Relaxed structures from a DFT study of octafluorocyclobutane adsorbed on bare Cu2O(111)

They can include metastable forms and reference structures, such as a clean host or a free molecule. Learned potentials proposed many of the starting structures, and made any amorphous part.

A slab (C4Cu64F8O32), relaxed in r2SCAN+rVV10 with the first 48 atoms held:
108
Lattice="11.9648 0 0 -5.9824 10.3618 0 0 0 30" pbc="T T F"
O 3.5 1.739 5
O 9.482 1.739 5
O 0.509 6.92 5
O 6.491 6.92 5
Cu -1.04 2.603 5.627
Cu 4.942 2.603 5.627
Cu -4.031 7.784 5.627
Cu 1.951 7.784 5.627
Cu 3.378 0.077 5.687
Cu 9.361 0.077 5.687
Cu 2.124 2.662 5.716
Cu 8.107 2.662 5.716
Cu 0.387 5.258 5.687
Cu 6.369 5.258 5.687
Cu -0.867 7.843 5.716
Cu 5.116 7.843 5.716
O 0.505 3.472 6.111
O 6.487 3.472 6.111
O -2.486 8.653 6.111
O 3.496 8.653 6.111
Cu -2.011 4.684 6.224
Cu 3.971 4.684 6.224
Cu -5.002 9.865 6.224
Cu 0.98 9.865 6.224
O -0.15 0.395 7.472
O 5.833 0.395 7.472
O -3.141 5.576 7.472
O 2.841 5.576 7.472
Cu 0.05 3.676 7.914
Cu 6.032 3.676 7.914
Cu -2.941 8.857 7.914
Cu 3.041 8.857 7.914
Cu 1.334 1.229 8.211
Cu 4.325 1.218 8.158
Cu 7.316 1.229 8.211
Cu 10.307 1.218 8.158
Cu -1.658 6.41 8.211
Cu 1.334 6.399 8.158
Cu 4.325 6.41 8.211
Cu 7.316 6.399 8.158
Cu 2.772 3.872 8.253
Cu 8.754 3.872 8.253
Cu -0.219 9.053 8.253
Cu 5.763 9.053 8.253
O 2.842 2.11 8.836
O 8.824 2.11 8.836
O -0.149 7.291 8.836
O 5.833 7.291 8.836
O -0.264 3.739 9.739
O 5.725 3.779 9.736
O -3.225 8.93 9.738
O 2.743 8.96 9.739
Cu 1.24 4.684 10.301
Cu 7.257 4.704 10.257
Cu -4.716 9.906 10.271
Cu 1.247 9.904 10.309
Cu -0.246 2.01 10.429
Cu 5.737 2.055 10.424
Cu -1.737 4.62 10.426
Cu 4.233 4.669 10.364
Cu -3.214 7.203 10.428
Cu 2.78 7.233 10.424
Cu -1.726 9.806 10.384
Cu 4.246 9.825 10.392
Cu 2.724 1.797 10.662
Cu 8.692 1.846 10.661
Cu -0.124 7.033 10.667
Cu 5.807 6.976 10.669
O 5.714 0.333 11.095
O 11.716 0.29 11.11
O 2.744 5.504 11.074
O 8.748 5.483 11.115
Cu 2.581 4.088 12.335
Cu 6.073 9.153 12.253
Cu 8.286 4.17 12.418
Cu 0.062 9.366 12.419
O 2.604 1.242 12.451
O 8.598 1.416 12.474
O 5.809 6.395 12.459
O -0.051 6.604 12.481
Cu 10.105 2.438 12.819
Cu -0.067 4.792 12.836
Cu 2.616 9.964 12.847
Cu 1.133 2.26 12.88
Cu 5.75 4.613 12.929
Cu 7.353 7.284 12.932
Cu -1.6 7.513 12.889
Cu 4.356 7.456 12.869
Cu -3.35 9.799 12.855
Cu 4.078 2.223 12.951
Cu 7.045 2.233 12.998
Cu 1.462 7.514 12.972
O -0.325 3.131 13.471
O -3.155 8.144 13.546
O 2.946 8.336 13.568
O 5.548 2.976 13.659
F 11.341 0.108 14.371
F 9.099 0.825 15.619
F 5.462 8.759 15.747
C 5.315 10.075 15.667
F 1.229 1.265 15.886
C 10.063 0.339 16.405
F -1.044 2.599 16.442
C 0.293 0.584 16.549
C 11.018 1.413 17.049
F 3.565 9.868 17.313
F -5.133 10.23 17.532
F 10.916 1.555 18.369

A slab (C4Cu64F8O32), relaxed in r2SCAN+rVV10 with the first 48 atoms held:
108
Lattice="11.9648 0 0 -5.9824 10.3618 0 0 0 30" pbc="T T F"
O 3.5 1.739 5
O 9.482 1.739 5
O 0.509 6.92 5
O 6.491 6.92 5
Cu -1.04 2.603 5.627
Cu 4.942 2.603 5.627
Cu -4.031 7.784 5.627
Cu 1.951 7.784 5.627
Cu 3.378 0.077 5.687
Cu 9.361 0.077 5.687
Cu 2.124 2.662 5.716
Cu 8.107 2.662 5.716
Cu 0.387 5.258 5.687
Cu 6.369 5.258 5.687
Cu -0.867 7.843 5.716
Cu 5.116 7.843 5.716
O 0.505 3.472 6.111
O 6.487 3.472 6.111
O -2.486 8.653 6.111
O 3.496 8.653 6.111
Cu -2.011 4.684 6.224
Cu 3.971 4.684 6.224
Cu -5.002 9.865 6.224
Cu 0.98 9.865 6.224
O -0.15 0.395 7.472
O 5.833 0.395 7.472
O -3.141 5.576 7.472
O 2.841 5.576 7.472
Cu 0.05 3.676 7.914
Cu 6.032 3.676 7.914
Cu -2.941 8.857 7.914
Cu 3.041 8.857 7.914
Cu 1.334 1.229 8.211
Cu 4.325 1.218 8.158
Cu 7.316 1.229 8.211
Cu 10.307 1.218 8.158
Cu -1.658 6.41 8.211
Cu 1.334 6.399 8.158
Cu 4.325 6.41 8.211
Cu 7.316 6.399 8.158
Cu 2.772 3.872 8.253
Cu 8.754 3.872 8.253
Cu -0.219 9.053 8.253
Cu 5.763 9.053 8.253
O 2.842 2.11 8.836
O 8.824 2.11 8.836
O -0.149 7.291 8.836
O 5.833 7.291 8.836
O -0.267 3.736 9.739
O 5.723 3.776 9.736
O -3.225 8.933 9.737
O 2.745 8.956 9.739
Cu 1.24 4.68 10.294
Cu 7.254 4.702 10.258
Cu -4.716 9.913 10.267
Cu 1.25 9.901 10.308
Cu -0.247 2.009 10.433
Cu 5.736 2.052 10.424
Cu -1.741 4.617 10.423
Cu 4.232 4.663 10.369
Cu -3.215 7.205 10.425
Cu 2.78 7.227 10.424
Cu -1.726 9.811 10.381
Cu 4.246 9.823 10.394
Cu 2.721 1.797 10.663
Cu 8.689 1.843 10.661
Cu -0.125 7.019 10.665
Cu 5.807 6.976 10.669
O 5.718 0.331 11.095
O 11.716 0.289 11.114
O 2.743 5.498 11.075
O 8.746 5.484 11.11
Cu 6.084 9.143 12.24
Cu 2.55 4.087 12.338
Cu 8.29 4.177 12.421
Cu 0.043 9.339 12.4
O 2.6 1.24 12.45
O 8.586 1.414 12.475
O 5.811 6.41 12.464
O -0.053 6.563 12.474
Cu 10.092 2.431 12.831
Cu 2.605 9.964 12.848
Cu 1.124 2.249 12.89
Cu 4.071 2.23 12.944
Cu 5.753 4.627 12.927
Cu -0.075 4.758 12.857
Cu 7.364 7.284 12.934
Cu -1.593 7.484 12.886
Cu 4.347 7.465 12.86
Cu -3.341 9.796 12.852
Cu 7.037 2.242 12.991
Cu 1.449 7.494 12.96
O -0.338 3.103 13.509
O -3.138 8.139 13.537
O 2.924 8.331 13.553
O 5.54 2.989 13.65
F 11.436 0.132 14.374
C 11.14 0.256 15.689
F 5.392 8.162 15.689
F 9.968 0.863 15.83
F 1.326 1.462 15.762
F -4.214 9.251 16.295
C 5.344 9.257 16.449
C 0.386 0.855 16.489
C -5.236 9.771 16.986
F 4.445 9.107 17.426
F -0.018 1.65 17.484
F -5.031 9.637 18.294

A slab (C4Cu64F8O32), relaxed in r2SCAN+rVV10 with the first 48 atoms held:
108
Lattice="11.9648 0 0 -5.9824 10.3618 0 0 0 30" pbc="T T F"
O 3.5 1.739 5
O 9.482 1.739 5
O 0.509 6.92 5
O 6.491 6.92 5
Cu -1.04 2.603 5.627
Cu 4.942 2.603 5.627
Cu -4.031 7.784 5.627
Cu 1.951 7.784 5.627
Cu 3.378 0.077 5.687
Cu 9.361 0.077 5.687
Cu 2.124 2.662 5.716
Cu 8.107 2.662 5.716
Cu 0.387 5.258 5.687
Cu 6.369 5.258 5.687
Cu -0.867 7.843 5.716
Cu 5.116 7.843 5.716
O 0.505 3.472 6.111
O 6.487 3.472 6.111
O -2.486 8.653 6.111
O 3.496 8.653 6.111
Cu -2.011 4.684 6.224
Cu 3.971 4.684 6.224
Cu -5.002 9.865 6.224
Cu 0.98 9.865 6.224
O -0.15 0.395 7.472
O 5.833 0.395 7.472
O -3.141 5.576 7.472
O 2.841 5.576 7.472
Cu 0.05 3.676 7.914
Cu 6.032 3.676 7.914
Cu -2.941 8.857 7.914
Cu 3.041 8.857 7.914
Cu 1.334 1.229 8.211
Cu 4.325 1.218 8.158
Cu 7.316 1.229 8.211
Cu 10.307 1.218 8.158
Cu -1.658 6.41 8.211
Cu 1.334 6.399 8.158
Cu 4.325 6.41 8.211
Cu 7.316 6.399 8.158
Cu 2.772 3.872 8.253
Cu 8.754 3.872 8.253
Cu -0.219 9.053 8.253
Cu 5.763 9.053 8.253
O 2.842 2.11 8.836
O 8.824 2.11 8.836
O -0.149 7.291 8.836
O 5.833 7.291 8.836
O -0.266 3.737 9.739
O 5.724 3.773 9.737
O -3.232 8.937 9.738
O 2.747 8.945 9.739
Cu 1.242 4.683 10.287
Cu 7.254 4.702 10.263
Cu -4.727 9.904 10.277
Cu 1.254 9.898 10.303
Cu -0.247 2.01 10.434
Cu 5.735 2.047 10.423
Cu -1.74 4.623 10.416
Cu 4.234 4.655 10.378
Cu -3.214 7.209 10.426
Cu 2.779 7.216 10.423
Cu -1.73 9.812 10.377
Cu 4.246 9.812 10.399
Cu 2.716 1.8 10.663
Cu 8.692 1.846 10.661
Cu -0.13 7.012 10.667
Cu 5.826 6.986 10.668
O 5.718 0.324 11.089
O 11.708 0.291 11.119
O 2.746 5.489 11.084
O 8.749 5.487 11.108
Cu 2.506 4.079 12.342
Cu 6.093 9.193 12.3
Cu 8.328 4.154 12.405
Cu 0.042 9.32 12.383
O 2.605 1.25 12.454
O 8.586 1.4 12.468
O 5.844 6.429 12.461
O -0.061 6.542 12.475
Cu 4.365 7.462 12.844
Cu 2.596 9.939 12.801
Cu 1.117 2.225 12.92
Cu 4.079 2.247 12.929
Cu 10.097 2.393 12.854
Cu 5.787 4.642 12.913
Cu -0.081 4.735 12.86
Cu 7.384 7.316 12.942
Cu -1.588 7.481 12.896
Cu -3.337 9.81 12.866
Cu 7.042 2.241 12.979
Cu 1.447 7.472 12.952
O -0.341 3.083 13.525
O 2.93 8.313 13.528
O 5.551 3.005 13.63
O -3.118 8.159 13.559
F 5.151 10.31 14.548
F 8.758 0.565 15.586
F 5.271 8.493 15.778
C 4.901 9.774 15.758
C 3.448 10.015 16.31
F 2.708 8.931 16.497
F -0.081 1.458 16.565
C 11.471 0.246 16.953
C 10.047 0.278 17.616
F -5.527 9.998 17.66
F 9.593 1.486 17.945
F 3.974 9.81 18.662

A slab (C4Cu64F8O32), relaxed in r2SCAN+rVV10 with the first 48 atoms held:
108
Lattice="11.9648 0 0 -5.9824 10.3618 0 0 0 30" pbc="T T F"
O 3.5 1.739 5
O 9.482 1.739 5
O 0.509 6.92 5
O 6.491 6.92 5
Cu -1.04 2.603 5.627
Cu 4.942 2.603 5.627
Cu -4.031 7.784 5.627
Cu 1.951 7.784 5.627
Cu 3.378 0.077 5.687
Cu 9.361 0.077 5.687
Cu 2.124 2.662 5.716
Cu 8.107 2.662 5.716
Cu 0.387 5.258 5.687
Cu 6.369 5.258 5.687
Cu -0.867 7.843 5.716
Cu 5.116 7.843 5.716
O 0.505 3.472 6.111
O 6.487 3.472 6.111
O -2.486 8.653 6.111
O 3.496 8.653 6.111
Cu -2.011 4.684 6.224
Cu 3.971 4.684 6.224
Cu -5.002 9.865 6.224
Cu 0.98 9.865 6.224
O -0.15 0.395 7.472
O 5.833 0.395 7.472
O -3.141 5.576 7.472
O 2.841 5.576 7.472
Cu 0.05 3.676 7.914
Cu 6.032 3.676 7.914
Cu -2.941 8.857 7.914
Cu 3.041 8.857 7.914
Cu 1.334 1.229 8.211
Cu 4.325 1.218 8.158
Cu 7.316 1.229 8.211
Cu 10.307 1.218 8.158
Cu -1.658 6.41 8.211
Cu 1.334 6.399 8.158
Cu 4.325 6.41 8.211
Cu 7.316 6.399 8.158
Cu 2.772 3.872 8.253
Cu 8.754 3.872 8.253
Cu -0.219 9.053 8.253
Cu 5.763 9.053 8.253
O 2.842 2.11 8.836
O 8.824 2.11 8.836
O -0.149 7.291 8.836
O 5.833 7.291 8.836
O -0.267 3.731 9.74
O 5.726 3.783 9.737
O -3.229 8.938 9.736
O 2.744 8.956 9.739
Cu 1.238 4.677 10.295
Cu 7.259 4.706 10.258
Cu -4.722 9.917 10.263
Cu 1.251 9.903 10.313
Cu -0.248 2.005 10.437
Cu 5.734 2.058 10.423
Cu -1.74 4.61 10.429
Cu 4.233 4.668 10.367
Cu -3.217 7.21 10.425
Cu 2.78 7.227 10.425
Cu -1.728 9.815 10.374
Cu 4.243 9.819 10.401
Cu 2.725 1.792 10.662
Cu 8.683 1.853 10.66
Cu -0.124 7.018 10.666
Cu 5.802 6.982 10.67
O 5.715 0.336 11.087
O 11.711 0.286 11.122
O 2.741 5.497 11.073
O 8.751 5.489 11.108
Cu 6.111 9.147 12.249
Cu 2.563 4.085 12.336
O 2.61 1.223 12.447
Cu 8.264 4.223 12.447
Cu 0.014 9.343 12.396
O 8.575 1.456 12.478
O 5.795 6.426 12.468
O -0.048 6.564 12.475
Cu 10.091 2.477 12.808
Cu 2.57 9.995 12.825
Cu 1.139 2.243 12.885
Cu 4.068 2.227 12.949
Cu 5.732 4.645 12.937
Cu -0.06 4.759 12.861
Cu 7.362 7.275 12.943
Cu -1.591 7.475 12.897
Cu 4.335 7.49 12.854
Cu -3.333 9.779 12.856
Cu 7.023 2.274 12.997
Cu 1.446 7.511 12.956
O -0.321 3.099 13.505
O 2.915 8.367 13.539
O -3.138 8.124 13.551
O 5.522 3.007 13.662
F 11.166 0.201 14.242
C 10.982 0.342 15.568
F 1.357 0.937 15.599
F 5.751 8.413 15.689
F 9.833 0.978 15.799
C 0.235 0.961 16.34
C 5.152 9.382 16.399
F 0.046 2.169 16.856
F 4.044 8.923 16.968
C -5.802 10.121 17.352
F -4.65 9.496 17.577
F 11.571 0.11 18.51
